Relaxed structures from a DFT study of interstitial H in amorphous In-Ga oxide (In:Ga = 2:1)

They can include metastable forms and reference structures, such as a clean host or a free molecule. Learned potentials proposed many of the starting structures, and made any amorphous part.

A periodic cell (Ga24HIn48O108, charge +1), relaxed in r2SCAN:
181
Lattice="13.1928 0 0 0 13.1928 0 0 0 13.1928" pbc="T T T"
O 11.941 2.919 0.015
O 12.416 8.117 0.097
O 4.565 10.523 0.08
O 9.335 3.276 0.16
In 4.821 7.101 0.233
O 4.014 2.771 0.311
In 8.344 9.255 0.342
In 11.336 12.215 0.324
Ga 0.364 1.719 0.528
O 6.663 2.611 0.64
In 3.198 11.984 0.633
O 6.671 8.033 0.841
In 0.552 9.695 0.802
In 8.092 12.339 0.76
O 9.638 0.542 0.866
Ga 10.952 7.128 0.907
O 1.749 0.339 1.141
Ga 10.773 4.242 1.246
O 5.536 5.41 1.265
In 7.539 6.112 1.327
O 4.615 0.244 1.441
Ga 5.291 3.659 1.381
O 12.346 0.699 1.583
O 1.479 2.975 1.552
O 7.189 10.697 1.632
O 9.686 5.828 1.684
O 3.895 8.204 1.656
In 8.41 2.149 1.839
In 5.35 9.66 1.841
O 1.887 10.886 1.884
O 12.18 10.979 1.88
O 1.046 7.732 1.975
O 12.265 5.167 2.184
O 9.162 8.94 2.231
In 3.097 1.631 2.28
O 10.362 2.851 2.421
O 7.375 0.29 2.473
Ga 0.495 4.103 2.624
O 11.353 7.737 2.662
In 0.511 12.574 2.692
O 4.326 11.262 2.885
O 4.4 3.191 2.959
In 10.886 9.838 3.04
Ga 5.621 12.713 2.973
In 2.757 7.371 3.128
Ga 11.483 1.614 3.226
O 7.368 3.175 3.344
O 7.478 6.442 3.334
O 1.647 5.328 3.485
In 12.967 6.823 3.631
O 12.87 2.846 3.701
In 9.623 6.505 3.711
In 7.955 9.844 3.735
Ga 2.696 10.817 3.744
O 9.471 11.31 3.774
O 5.975 8.971 3.884
O 2.15 0.762 3.979
O 4.312 6.326 3.966
O 4.84 0.818 4.064
Ga 5.978 7.07 4.143
O 12.417 0.251 4.238
Ga 5.811 2.471 4.25
O 1.037 11.371 4.34
O 6.635 11.726 4.297
O 9.831 1.388 4.407
O 2.875 9.095 4.425
In 8.383 12.977 4.433
O 9.547 4.597 4.54
In 3.398 4.537 4.595
Ga 8.625 2.986 4.764
H 2.006 8.743 4.842
O 9.107 8.155 4.896
O 11.842 9.718 4.867
O 11.461 6.459 5.168
O 0.99 7.67 5.164
Ga 3.432 0.292 5.307
O 7.174 1.589 5.287
In 0.636 1.837 5.263
O 5.286 3.878 5.308
O 3.538 11.595 5.457
In 12.48 11.583 5.503
In 5.535 10.496 5.574
O 2.354 3.117 5.672
O 6.417 6.911 5.943
In 10.997 4.515 5.98
O 7.483 9.733 6.134
In 10.845 8.378 6.176
O 12.117 2.678 6.346
Ga 7.872 7.932 6.362
O 9.284 2.999 6.525
In 10.396 1.137 6.561
O 8.706 12.937 6.593
O 4.357 1.09 6.715
O 1.711 0.736 6.792
O 3.659 6.027 6.841
In 5.591 5.106 6.895
O 11.877 12.959 6.945
In 6.457 0.716 7.028
Ga 0.764 7.617 6.961
In 2.52 10.634 7.128
O 4.516 9.702 7.22
Ga 2.947 2.245 7.306
O 10.391 10.23 7.258
O 0.487 11.046 7.324
O 6.294 11.817 7.301
O 9.255 7.549 7.514
In 8.471 11.064 7.535
O 12.323 8.165 7.732
O 0.725 5.986 7.809
In 4.122 7.772 7.897
O 4.163 3.645 7.979
O 7.283 4.76 7.955
O 11.107 4.766 8.035
O 2.058 8.653 7.956
In 0.39 13.028 8.235
O 1.426 3.186 8.266
In 12.248 3.05 8.444
In 2.475 5.017 8.353
In 8.677 3.251 8.513
In 11.986 10.179 8.542
O 10.332 1.862 8.645
Ga 5.167 11.186 8.632
O 3.43 11.829 8.575
O 7.094 1.779 8.681
O 5.945 7.144 8.675
In 12.308 6.085 9.162
Ga 9.317 8.186 9.239
O 8.057 9.699 9.158
O 12.889 1.384 9.468
O 3.286 1.47 9.532
Ga 7.037 5.699 9.526
O 3.058 6.769 9.605
O 12.039 11.986 9.654
In 4.808 2.979 9.823
O 8.951 12.28 9.855
O 5.672 12.539 9.915
O 4.966 9.952 10.007
In 10.724 0.401 10.052
O 10.656 7 10.089
Ga 3.311 12.903 10.097
In 1.44 2.356 10.194
In 1.71 8.344 10.239
O 10.384 9.578 10.239
O 0.091 9.729 10.208
O 1.456 12.576 10.16
O 12.707 4.178 10.292
O 8.504 4.446 10.264
O 8.05 7.155 10.256
In 6.424 8.523 10.287
In 7.396 0.517 10.393
O 5.603 4.868 10.413
O 3.016 4.093 10.623
O 0.159 7.031 10.785
Ga 8.936 10.677 10.813
Ga 4.094 5.89 10.909
Ga 0.181 11.506 10.894
O 9.021 1.671 11.245
O 6.101 2.141 11.197
O 5.106 7.387 11.446
In 11.745 8.405 11.35
In 9.391 6.046 11.568
O 7.399 9.96 11.703
In 5.557 11.246 11.656
O 3.849 12.845 11.904
O 11.449 0.478 11.994
In 7.675 3.422 11.982
Ga 12.466 4.348 12.087
O 1.264 2.231 12.188
O 1.824 8.788 12.339
O 6.813 12.877 12.406
O 7.712 5.43 12.611
O 3.193 5.93 12.642
O 13.056 11.255 12.639
Ga 10.3 1.776 12.711
In 5.261 1.133 12.84
In 2.455 3.903 12.768
O 11.118 5.479 12.76
O 9.807 7.873 12.761
O 9.546 11.107 12.779
O 0.701 4.993 13.02
In 1.182 6.951 13.045

A periodic cell (Ga24HIn48O108, charge +1), relaxed in HSE06:
181
Lattice="13.1928 0 0 0 13.1928 0 0 0 13.1928" pbc="T T T"
O 11.934 2.924 0.014
O 12.409 8.116 0.086
O 4.579 10.538 0.087
O 9.331 3.267 0.185
In 4.848 7.077 0.248
O 4.016 2.782 0.291
In 8.349 9.254 0.345
In 11.317 12.211 0.309
Ga 0.363 1.73 0.522
O 6.665 2.6 0.641
In 3.215 11.987 0.645
O 6.69 8.022 0.842
In 0.537 9.701 0.771
In 8.083 12.332 0.766
O 9.623 0.535 0.864
Ga 10.946 7.131 0.911
O 1.754 0.339 1.147
Ga 10.769 4.235 1.254
O 5.565 5.393 1.266
In 7.559 6.114 1.323
O 4.61 0.261 1.443
Ga 5.293 3.647 1.369
O 1.48 2.977 1.544
O 12.347 0.697 1.558
O 7.181 10.688 1.628
O 9.695 5.828 1.704
O 3.927 8.183 1.659
In 8.409 2.134 1.844
In 5.349 9.659 1.837
O 1.877 10.881 1.845
O 12.166 10.98 1.862
O 1.056 7.718 1.962
O 12.271 5.161 2.186
O 9.171 8.959 2.225
In 3.088 1.628 2.274
O 10.362 2.835 2.428
O 7.378 0.275 2.482
Ga 0.5 4.103 2.623
In 0.493 12.563 2.649
O 11.361 7.75 2.657
O 4.405 3.171 2.944
O 4.313 11.266 2.867
In 10.88 9.851 3.039
Ga 5.622 12.711 2.975
In 2.764 7.363 3.112
Ga 11.492 1.611 3.226
O 7.481 6.441 3.325
O 7.385 3.136 3.365
O 1.667 5.321 3.462
In 12.962 6.829 3.619
O 12.882 2.839 3.693
In 9.619 6.487 3.727
In 7.947 9.837 3.715
Ga 2.692 10.817 3.729
O 9.444 11.3 3.765
O 5.981 8.966 3.882
O 2.174 0.79 3.991
O 4.309 6.325 3.975
O 4.862 0.81 4.076
Ga 5.983 7.064 4.142
O 12.434 0.251 4.208
Ga 5.828 2.454 4.265
O 1.039 11.393 4.293
O 6.624 11.714 4.298
O 9.832 1.372 4.424
O 2.839 9.088 4.382
In 8.379 12.961 4.446
In 3.41 4.507 4.531
O 9.549 4.585 4.561
Ga 8.645 2.962 4.777
H 1.983 8.74 4.809
O 9.112 8.148 4.892
O 11.816 9.761 4.87
O 11.453 6.454 5.149
O 0.971 7.664 5.157
Ga 3.445 0.289 5.3
O 7.176 1.573 5.319
In 0.643 1.845 5.254
O 5.271 3.866 5.301
O 3.53 11.59 5.46
In 12.518 11.602 5.484
In 5.545 10.499 5.591
O 2.346 3.149 5.656
O 6.437 6.886 5.934
In 11.008 4.512 5.978
O 7.477 9.72 6.138
In 10.845 8.388 6.164
O 12.119 2.681 6.341
Ga 7.878 7.923 6.353
O 9.292 2.989 6.543
In 10.39 1.125 6.573
O 8.733 12.901 6.585
O 4.341 1.097 6.717
O 1.695 0.771 6.799
In 5.578 5.095 6.882
O 3.689 6.051 6.9
O 11.894 12.967 6.914
In 6.434 0.714 7.043
Ga 0.772 7.633 6.957
O 4.514 9.707 7.221
In 2.544 10.653 7.166
Ga 2.935 2.28 7.277
O 10.383 10.208 7.283
O 0.512 11.069 7.31
O 6.293 11.822 7.302
O 9.256 7.563 7.51
In 8.474 11.041 7.514
O 12.33 8.192 7.696
O 0.745 6.028 7.846
In 4.132 7.793 7.934
O 4.153 3.636 7.997
O 7.243 4.739 7.965
O 11.15 4.771 8.014
O 2.063 8.671 7.964
In 0.383 13.043 8.223
O 1.432 3.216 8.267
In 12.241 3.044 8.437
In 2.485 5.038 8.361
In 8.651 3.234 8.514
In 11.999 10.184 8.518
O 3.458 11.84 8.607
O 7.14 1.731 8.675
O 10.337 1.857 8.655
O 5.952 7.172 8.696
Ga 5.193 11.203 8.66
In 12.312 6.07 9.17
Ga 9.32 8.193 9.235
O 8.069 9.717 9.163
O 12.907 1.395 9.454
Ga 7.02 5.7 9.524
O 3.268 1.477 9.6
O 3.054 6.795 9.628
O 12.03 11.989 9.626
In 4.756 3.004 9.866
O 8.968 12.297 9.912
O 5.732 12.519 9.938
O 4.997 9.955 10.015
In 10.721 0.395 10.051
O 10.656 6.992 10.082
O 1.435 12.541 10.14
Ga 3.268 12.906 10.124
In 1.428 2.39 10.188
O 8.054 7.152 10.248
In 1.677 8.335 10.232
O 0.071 9.721 10.19
O 12.688 4.173 10.296
O 8.487 4.442 10.254
In 6.438 8.524 10.307
O 10.379 9.565 10.257
In 7.406 0.522 10.413
O 5.574 4.887 10.408
O 2.991 4.115 10.629
O 0.138 7.033 10.775
Ga 8.938 10.673 10.813
Ga 4.091 5.923 10.924
Ga 0.153 11.492 10.875
O 6.09 2.155 11.191
O 9 1.695 11.264
In 11.736 8.39 11.345
O 5.124 7.394 11.472
In 9.387 6.048 11.559
O 7.41 9.958 11.71
In 5.569 11.247 11.664
O 3.853 12.833 11.908
O 11.42 0.476 11.987
In 7.688 3.413 11.985
Ga 12.457 4.354 12.091
O 1.253 2.248 12.181
O 1.793 8.779 12.322
O 6.805 12.885 12.429
O 7.737 5.412 12.618
O 13.017 11.244 12.614
Ga 10.288 1.774 12.722
O 3.203 5.931 12.657
In 5.261 1.136 12.835
In 2.45 3.909 12.763
O 11.103 5.474 12.762
O 9.796 7.859 12.77
O 9.536 11.106 12.805
O 0.706 5.006 12.996
In 1.185 6.955 13.06

A periodic cell (Ga24HIn48O108, charge -1), relaxed in r2SCAN:
181
Lattice="13.1928 0 0 0 13.1928 0 0 0 13.1928" pbc="T T T"
In 1.249 6.919 0.02
O 9.317 3.264 0.135
O 12.422 8.081 0.092
O 4.545 10.474 0.054
O 4.01 2.736 0.328
In 4.759 7.09 0.307
In 8.334 9.245 0.33
In 11.317 12.188 0.312
Ga 0.336 1.65 0.47
O 6.667 2.584 0.61
In 3.214 11.945 0.673
In 8.067 12.321 0.743
O 9.608 0.53 0.842
O 6.662 8.011 0.807
In 0.545 9.673 0.823
Ga 10.939 7.127 0.878
O 1.747 0.283 1.142
Ga 10.764 4.214 1.196
O 5.575 5.373 1.227
In 7.559 6.108 1.262
O 4.63 0.261 1.422
Ga 5.304 3.63 1.363
O 1.441 2.88 1.505
O 12.328 0.659 1.551
O 9.698 5.811 1.648
O 7.168 10.678 1.607
In 8.399 2.128 1.824
O 3.854 8.178 1.752
In 5.312 9.642 1.845
O 1.884 10.847 1.915
O 12.164 10.956 1.879
O 1.078 7.766 2.022
O 12.253 5.11 2.135
O 9.179 8.942 2.203
In 3.096 1.6 2.258
O 10.36 2.812 2.376
O 7.376 0.266 2.482
Ga 0.472 4.017 2.571
O 11.355 7.706 2.641
In 0.503 12.53 2.677
O 4.315 11.328 2.806
O 4.406 3.17 2.932
Ga 5.621 12.713 2.98
In 10.893 9.812 3.055
Ga 11.462 1.573 3.211
O 7.363 3.151 3.335
O 1.671 5.183 3.32
O 7.507 6.364 3.283
In 12.985 6.716 3.537
In 2.727 7.636 3.465
O 12.826 2.813 3.686
In 9.634 6.493 3.684
In 7.962 9.852 3.715
O 6.083 8.88 3.769
Ga 2.739 10.831 3.821
O 9.468 11.312 3.752
O 4.303 6.33 3.934
O 2.149 0.814 3.989
O 4.845 0.831 4.06
Ga 5.997 6.994 4.077
O 12.406 0.219 4.211
Ga 5.804 2.477 4.265
O 1.049 11.372 4.341
O 6.581 11.673 4.309
O 9.814 1.376 4.391
In 3.375 4.523 4.441
In 8.348 12.95 4.444
O 9.574 4.567 4.494
O 3.441 9.296 4.507
Ga 8.63 2.975 4.746
O 9.133 8.167 4.861
O 11.856 9.736 4.876
O 1.158 7.329 4.957
O 11.448 6.463 5.121
Ga 3.43 0.338 5.32
O 7.168 1.592 5.301
In 0.637 1.869 5.255
O 5.253 3.904 5.278
In 5.343 10.276 5.383
In 12.519 11.593 5.538
O 3.533 11.691 5.489
O 2.337 3.193 5.663
In 11.024 4.526 5.941
O 6.482 6.861 5.871
H 1.452 9.297 6.104
O 7.405 9.707 6.077
In 10.856 8.378 6.166
O 12.115 2.693 6.339
Ga 7.879 7.936 6.312
In 10.389 1.142 6.547
O 9.289 3.014 6.511
O 8.727 12.922 6.569
O 4.356 1.178 6.7
O 1.698 0.815 6.801
Ga 0.914 7.851 6.771
In 5.556 5.161 6.855
O 3.718 6.193 6.862
O 11.883 13.005 6.939
In 6.419 0.682 7.016
In 2.471 10.556 7.106
O 4.555 9.716 7.241
Ga 2.931 2.317 7.289
O 10.345 10.212 7.279
O 6.339 11.826 7.343
O 0.441 11.136 7.413
O 9.248 7.544 7.481
In 8.399 11.03 7.481
O 0.791 6.19 7.646
O 12.401 8.248 7.635
O 7.225 4.729 7.942
O 4.139 3.713 7.981
O 11.191 4.835 7.978
In 4.123 7.845 8.097
In 2.46 5.128 8.203
O 1.426 3.293 8.252
O 2.171 8.723 8.324
In 0.401 13.073 8.26
In 12.238 3.087 8.444
In 8.622 3.219 8.48
O 3.405 11.821 8.535
O 10.326 1.885 8.639
In 11.973 10.204 8.55
Ga 5.133 11.141 8.57
O 7.071 1.751 8.666
O 5.971 7.139 8.704
In 12.391 6.21 9.019
Ga 9.31 8.191 9.208
O 8.038 9.683 9.152
O 12.912 1.435 9.465
O 3.26 1.47 9.49
Ga 7.025 5.681 9.514
O 3.049 6.619 9.677
O 12.005 12.009 9.679
In 4.79 2.971 9.803
O 8.926 12.281 9.865
O 5.609 12.52 9.905
In 10.69 0.407 10.044
O 10.675 7.005 10.011
O 4.975 9.908 9.984
Ga 3.301 12.893 10.063
In 1.457 2.456 10.178
O 8.515 4.423 10.22
O 8.066 7.135 10.239
O 10.362 9.567 10.241
O 1.446 12.558 10.171
O 12.763 4.207 10.254
In 1.716 8.327 10.332
O 0.026 9.724 10.266
In 7.357 0.483 10.375
In 6.424 8.48 10.355
O 5.636 4.826 10.452
O 0.138 7.017 10.741
O 3.075 3.986 10.755
Ga 8.913 10.658 10.778
Ga 0.158 11.505 10.904
Ga 4.089 5.798 10.972
O 8.999 1.652 11.226
O 6.088 2.116 11.173
In 11.754 8.38 11.334
In 9.425 6.028 11.499
O 5.079 7.337 11.497
In 5.512 11.226 11.626
O 7.386 9.954 11.699
In 7.659 3.414 11.945
O 3.824 12.823 11.898
O 11.431 0.466 11.987
Ga 12.472 4.371 12.038
O 1.253 2.172 12.161
O 1.829 8.74 12.403
O 6.788 12.849 12.388
O 7.749 5.419 12.555
Ga 10.283 1.766 12.693
O 11.111 5.469 12.713
O 3.187 5.876 12.717
O 9.798 7.86 12.73
O 13.069 11.267 12.663
In 5.231 1.11 12.803
In 2.425 3.846 12.822
O 9.531 11.096 12.777
O 0.691 4.982 13.015
O 11.926 2.918 13.152

A periodic cell (Ga24HIn48O108, charge -1), relaxed in HSE06:
181
Lattice="13.1928 0 0 0 13.1928 0 0 0 13.1928" pbc="T T T"
In 1.226 6.9 0.034
O 12.385 8.079 0.075
O 4.55 10.5 0.054
O 9.301 3.256 0.158
O 4.002 2.737 0.324
In 4.758 7.071 0.312
In 8.321 9.25 0.336
In 11.302 12.18 0.281
Ga 0.332 1.647 0.46
O 6.663 2.583 0.622
In 3.215 11.952 0.673
O 9.588 0.534 0.837
O 6.655 8.002 0.792
In 0.518 9.671 0.798
In 8.067 12.312 0.77
Ga 10.896 7.125 0.853
O 1.745 0.282 1.146
Ga 10.742 4.198 1.192
O 5.578 5.361 1.22
In 7.553 6.112 1.242
O 4.619 0.266 1.431
Ga 5.296 3.621 1.357
O 12.32 0.643 1.507
O 1.436 2.869 1.492
O 7.138 10.674 1.605
O 9.686 5.797 1.655
O 3.866 8.161 1.749
In 8.39 2.115 1.831
In 5.29 9.644 1.833
O 12.144 10.94 1.845
O 1.865 10.847 1.868
O 1.061 7.745 1.995
O 12.256 5.079 2.123
O 9.15 8.958 2.203
In 3.086 1.589 2.256
O 10.354 2.795 2.38
O 7.375 0.252 2.502
Ga 0.479 3.997 2.574
O 11.308 7.714 2.606
In 0.475 12.499 2.621
O 4.298 11.326 2.811
O 4.412 3.143 2.927
In 10.861 9.826 3.031
Ga 5.614 12.708 2.99
Ga 11.46 1.56 3.204
O 1.693 5.155 3.291
O 7.482 6.356 3.26
O 7.375 3.106 3.367
In 12.917 6.702 3.44
In 2.706 7.627 3.432
O 12.835 2.787 3.674
In 9.597 6.469 3.687
In 7.933 9.855 3.703
O 9.428 11.309 3.719
O 6.064 8.873 3.761
Ga 2.726 10.835 3.826
O 2.17 0.836 4.005
O 4.275 6.333 3.953
O 4.861 0.818 4.085
Ga 5.979 6.988 4.068
O 12.406 0.196 4.157
Ga 5.816 2.458 4.292
O 1.032 11.364 4.284
O 6.56 11.656 4.316
O 9.818 1.366 4.405
In 3.386 4.49 4.385
O 9.562 4.559 4.517
O 3.403 9.284 4.477
In 8.341 12.938 4.463
Ga 8.648 2.948 4.764
O 1.054 7.354 4.826
O 9.111 8.147 4.846
O 11.805 9.77 4.857
O 11.432 6.454 5.093
In 0.649 1.876 5.245
Ga 3.431 0.329 5.331
O 7.171 1.572 5.347
O 5.241 3.903 5.274
In 5.311 10.251 5.353
In 12.544 11.598 5.497
O 3.497 11.678 5.505
O 2.325 3.227 5.652
In 11.024 4.527 5.938
O 6.482 6.848 5.855
In 10.817 8.391 6.134
O 7.404 9.71 6.059
O 12.123 2.697 6.326
Ga 7.86 7.939 6.301
H 1.818 8.938 6.447
In 10.411 1.129 6.549
O 9.307 3.003 6.529
O 8.825 12.873 6.535
Ga 0.794 7.722 6.609
O 4.342 1.205 6.697
O 1.699 0.845 6.799
In 5.534 5.174 6.845
O 3.74 6.251 6.936
O 11.944 13.013 6.889
In 6.377 0.716 7.053
O 4.617 9.754 7.236
Ga 2.923 2.361 7.264
O 10.359 10.186 7.304
In 2.547 10.586 7.254
O 0.499 11.103 7.347
In 8.418 11.016 7.447
O 6.42 11.882 7.39
O 9.229 7.565 7.471
O 12.397 8.246 7.54
O 0.803 6.211 7.669
O 7.19 4.728 7.941
O 4.136 3.719 7.993
O 11.239 4.833 7.957
In 2.48 5.153 8.218
In 4.122 7.903 8.17
In 0.421 13.06 8.23
O 1.44 3.33 8.258
In 12.245 3.072 8.431
In 8.613 3.223 8.476
In 12.021 10.183 8.504
O 3.525 11.94 8.518
O 10.346 1.874 8.641
Ga 5.215 11.181 8.596
O 7.116 1.74 8.673
O 5.965 7.176 8.735
O 2.493 9.058 8.73
In 12.402 6.178 9.049
O 8.059 9.712 9.145
Ga 9.309 8.208 9.197
O 12.957 1.432 9.431
O 3.258 1.49 9.544
Ga 7.002 5.692 9.504
O 12.03 12.009 9.613
O 2.999 6.605 9.698
In 4.758 3 9.838
O 8.952 12.306 9.933
O 5.663 12.558 9.949
In 10.704 0.389 10.024
O 10.677 7.003 9.995
O 5.087 9.97 10.006
O 1.468 12.485 10.113
Ga 3.311 12.911 10.082
In 1.462 2.473 10.169
O 8.497 4.43 10.204
O 8.066 7.141 10.225
O 12.729 4.206 10.251
O 10.351 9.555 10.259
O 13.171 9.707 10.253
In 7.376 0.506 10.401
O 5.604 4.856 10.443
In 1.713 8.346 10.418
In 6.434 8.479 10.39
O 0.13 7.028 10.737
O 3.057 3.991 10.775
Ga 8.909 10.652 10.761
Ga 0.149 11.488 10.868
Ga 4.063 5.819 10.978
O 8.979 1.697 11.234
O 6.078 2.142 11.182
In 11.739 8.373 11.321
In 9.411 6.032 11.476
O 5.048 7.36 11.508
In 5.545 11.254 11.648
O 7.409 9.954 11.709
In 7.667 3.412 11.947
O 3.827 12.834 11.909
O 11.393 0.46 11.963
Ga 12.45 4.361 12.038
O 1.224 2.186 12.148
O 6.795 12.87 12.428
O 7.757 5.406 12.549
O 1.791 8.729 12.461
O 13.044 11.267 12.625
Ga 10.26 1.761 12.691
O 11.085 5.463 12.702
O 3.174 5.874 12.731
O 9.751 7.843 12.729
In 5.235 1.116 12.811
In 2.414 3.84 12.821
O 9.527 11.094 12.828
O 0.683 4.976 12.989
O 11.901 2.914 13.144

A periodic cell (Ga24HIn48O108, charge +1), relaxed in r2SCAN:
181
Lattice="13.1928 0 0 0 13.1928 0 0 0 13.1928" pbc="T T T"
In 1.24 6.948 0.023
O 9.328 3.265 0.135
O 12.449 8.099 0.113
O 4.592 10.501 0.078
O 3.994 2.788 0.248
In 8.343 9.241 0.333
In 11.364 12.211 0.278
In 4.721 7.159 0.36
Ga 0.351 1.708 0.494
O 6.644 2.62 0.616
In 3.246 11.98 0.652
In 8.103 12.337 0.697
O 9.647 0.53 0.826
O 6.653 8.044 0.849
In 0.595 9.712 0.792
Ga 10.962 7.096 0.886
O 1.764 0.334 1.105
Ga 10.745 4.215 1.215
Ga 5.26 3.675 1.334
O 5.524 5.426 1.262
In 7.518 6.121 1.304
O 4.645 0.286 1.421
O 1.456 2.952 1.509
O 12.354 0.665 1.554
O 7.245 10.702 1.615
O 9.674 5.82 1.67
In 8.392 2.14 1.805
O 3.872 8.266 1.838
In 5.384 9.686 1.857
O 1.922 10.898 1.912
O 12.199 10.951 1.852
O 12.247 5.114 2.136
O 1.089 7.772 2.077
In 3.097 1.643 2.235
O 9.15 8.902 2.235
O 10.346 2.813 2.391
O 7.422 0.266 2.464
Ga 0.46 4.028 2.607
O 11.37 7.706 2.655
In 0.555 12.568 2.672
O 4.366 3.218 2.915
In 10.894 9.788 2.947
O 4.368 11.332 2.851
Ga 5.659 12.75 2.973
Ga 11.457 1.565 3.195
O 7.369 3.168 3.322
O 7.45 6.406 3.328
O 1.517 5.235 3.548
In 2.698 7.757 3.517
In 12.985 6.686 3.568
O 12.823 2.788 3.684
In 9.599 6.474 3.692
O 6.044 8.938 3.842
In 7.992 9.819 3.772
Ga 2.777 10.886 3.811
O 9.589 11.213 3.897
O 2.144 0.787 3.953
O 4.857 0.866 4.039
O 4.212 6.403 4.009
Ga 5.936 7.037 4.119
O 12.416 0.202 4.198
Ga 5.814 2.504 4.236
O 1.036 11.317 4.331
O 6.657 11.7 4.289
O 9.842 1.354 4.395
In 8.415 12.932 4.426
In 3.351 4.559 4.52
O 9.566 4.559 4.493
Ga 8.623 2.959 4.739
H 12.901 9.205 4.75
O 3.259 9.364 4.731
O 12.009 9.626 4.839
O 9.139 8.116 4.912
O 11.469 6.427 5.143
O 0.93 7.755 5.05
O 5.255 3.926 5.247
Ga 3.448 0.395 5.297
O 7.178 1.592 5.277
In 0.647 1.873 5.255
In 5.443 10.396 5.452
O 3.585 11.75 5.466
In 12.502 11.653 5.492
O 2.357 3.134 5.67
In 11.007 4.477 5.944
O 6.389 6.898 5.927
O 7.463 9.705 6.094
In 10.826 8.246 6.231
O 12.137 2.667 6.353
Ga 7.842 7.909 6.357
O 9.289 3.001 6.498
In 10.393 1.147 6.566
O 8.746 12.905 6.564
O 4.371 1.17 6.709
O 1.71 0.771 6.779
In 5.547 5.096 6.88
O 3.635 6.039 6.905
Ga 0.852 7.576 6.887
In 2.547 10.536 6.946
O 11.861 12.955 6.945
In 6.45 0.689 7.005
O 4.593 9.705 7.241
O 10.457 10.188 7.163
Ga 2.951 2.297 7.31
O 0.505 11.028 7.252
O 6.33 11.809 7.3
O 9.215 7.522 7.53
In 8.48 11.023 7.473
O 12.384 8.137 7.677
O 0.761 5.956 7.761
O 7.253 4.75 7.935
In 4.14 7.783 7.913
O 2.089 8.627 7.88
O 4.169 3.673 7.987
O 11.125 4.793 7.978
In 0.419 12.991 8.178
O 1.456 3.143 8.37
In 12.273 3.088 8.457
In 8.668 3.251 8.488
In 2.478 5.018 8.472
In 12.036 10.149 8.514
O 3.374 11.739 8.536
O 7.117 1.756 8.647
O 10.325 1.882 8.629
Ga 5.142 11.131 8.56
O 5.969 7.172 8.7
In 12.314 6.12 9.107
O 8.113 9.712 9.147
Ga 9.319 8.186 9.251
O 12.825 1.342 9.396
O 3.386 1.463 9.543
Ga 7.057 5.713 9.5
O 12.091 11.972 9.614
O 3.096 6.829 9.66
In 4.826 3.035 9.831
O 8.967 12.29 9.853
O 5.576 12.554 9.873
In 10.747 0.391 10.001
O 4.998 9.951 10.007
Ga 3.464 12.867 10.029
O 10.654 7.012 10.067
In 1.45 2.013 10.177
O 8.521 4.459 10.231
O 10.449 9.593 10.216
O 0.208 9.786 10.172
O 1.506 12.741 10.172
O 12.592 4.24 10.264
O 8.057 7.166 10.272
In 1.741 8.345 10.291
In 6.417 8.502 10.347
In 7.387 0.51 10.353
O 5.655 4.903 10.445
O 3.088 4.194 10.615
O 0.143 7.073 10.716
Ga 8.972 10.675 10.787
Ga 0.254 11.556 10.86
Ga 4.137 5.924 10.968
O 9.008 1.675 11.222
O 6.115 2.142 11.167
In 11.769 8.395 11.356
In 9.408 6.039 11.548
O 5.108 7.411 11.559
In 5.557 11.237 11.639
O 7.428 9.967 11.689
In 7.675 3.431 11.949
O 3.86 12.825 11.904
O 11.462 0.478 11.95
O 1.212 2.268 12.141
Ga 12.46 4.355 12.061
O 1.843 8.762 12.404
O 6.813 12.872 12.354
O 7.739 5.427 12.601
O 13.111 11.282 12.609
Ga 10.293 1.768 12.666
In 2.434 3.918 12.69
O 3.183 5.948 12.704
In 5.252 1.14 12.799
O 11.113 5.482 12.759
O 9.831 7.883 12.751
O 9.581 11.093 12.76
O 0.695 5.014 12.979
O 11.93 2.914 13.179
